Relaxed structures: In0.3125Ga0.6875As0.125Sb0.875/In0.25Al0.75As0.5Sb0.5 on GaSb(001)

Each layer is strained to the substrate's lattice, and an alloy is one quasirandom cell.

A superlattice of the two layers (Al18As13Ga15In15Sb35), relaxed in r2SCAN:
96
Lattice="8.6394 0 0 0 8.6394 0 0 0 36.4664" pbc="T T T"
Ga 4.364 4.443 0.781
Ga 8.578 4.414 0.779
Ga 4.325 8.524 0.76
In 8.621 8.571 0.871
Sb 2.147 4.406 2.205
Sb 6.476 4.45 2.381
Sb 6.344 8.502 2.448
Sb 2.284 8.575 2.378
In 2.162 2.226 3.898
In 6.471 2.166 3.971
In 2.245 6.423 4.099
Ga 6.389 6.462 4.113
Sb 4.289 2.26 5.638
As 4.401 6.394 5.597
Sb 0.027 2.131 5.674
Sb 8.565 6.497 5.651
Ga 8.628 4.322 7.132
Ga 4.331 4.432 7.072
In 4.246 8.549 7.141
Ga 0.085 8.626 7.228
Sb 6.455 4.336 8.62
Sb 2.181 4.353 8.599
As 2.086 8.623 8.691
Sb 6.557 8.634 8.717
Ga 2.159 2.094 10.07
Ga 6.467 2.193 10.149
Ga 2.144 6.56 10.077
Ga 6.476 6.454 10.173
Sb 4.308 2.133 11.644
Sb 0 2.244 11.633
Sb 0.016 6.407 11.609
Sb 4.288 6.506 11.632
Ga 4.295 4.324 13.124
Ga 0.011 4.354 13.219
Ga 4.338 8.632 13.192
In 8.599 8.618 13.253
Sb 2.194 4.323 14.691
Sb 6.428 4.414 14.687
Sb 2.266 8.632 14.766
Sb 6.352 8.533 14.867
In 2.198 2.173 16.436
In 6.451 2.21 16.373
Ga 6.34 6.416 16.435
In 2.309 6.46 16.46
Sb 8.551 6.393 17.886
As 4.426 6.46 18.038
Sb 8.62 2.221 18.087
Sb 4.352 2.15 18.164
Al 4.342 4.443 19.483
Al 4.421 8.489 19.511
Al 0.006 4.384 19.574
In 8.556 8.548 19.63
Sb 6.459 4.427 21.045
As 6.342 8.485 21.041
Sb 2.206 4.375 21.075
Sb 2.289 8.586 21.117
In 6.432 2.035 22.494
Al 2.202 2.168 22.584
Al 6.363 6.582 22.582
Al 2.286 6.474 22.697
Sb 8.609 6.514 24.029
Sb 0.046 2.116 24.141
As 4.363 6.509 24.056
Sb 4.269 2.136 24.218
Al 4.429 4.484 25.476
Al 8.516 4.362 25.56
Al 4.322 8.474 25.58
Al 0.012 8.579 25.668
Sb 2.189 4.433 26.911
As 6.437 4.455 26.911
As 2.193 8.48 26.919
As 6.458 8.506 26.908
In 6.381 2.157 28.272
In 2.284 2.042 28.364
Al 6.461 6.487 28.361
Al 2.181 6.571 28.459
As 8.624 6.448 29.675
As 4.341 6.524 29.753
As 4.366 2.115 29.947
Sb 8.622 2.214 29.9
Al 4.313 4.362 31.062
Al 0.021 4.517 31.2
Al 4.408 8.589 31.216
In 8.544 8.477 31.361
Sb 6.43 4.468 32.614
Sb 2.223 4.385 32.699
As 6.32 8.497 32.757
Sb 2.287 8.616 32.829
In 6.451 2.112 34.109
Al 6.297 6.548 34.249
Al 2.188 2.215 34.253
Al 2.33 6.462 34.352
Sb 8.605 6.436 35.59
Sb 0.031 2.232 35.775
As 4.347 6.478 35.79
Sb 4.292 2.174 35.851
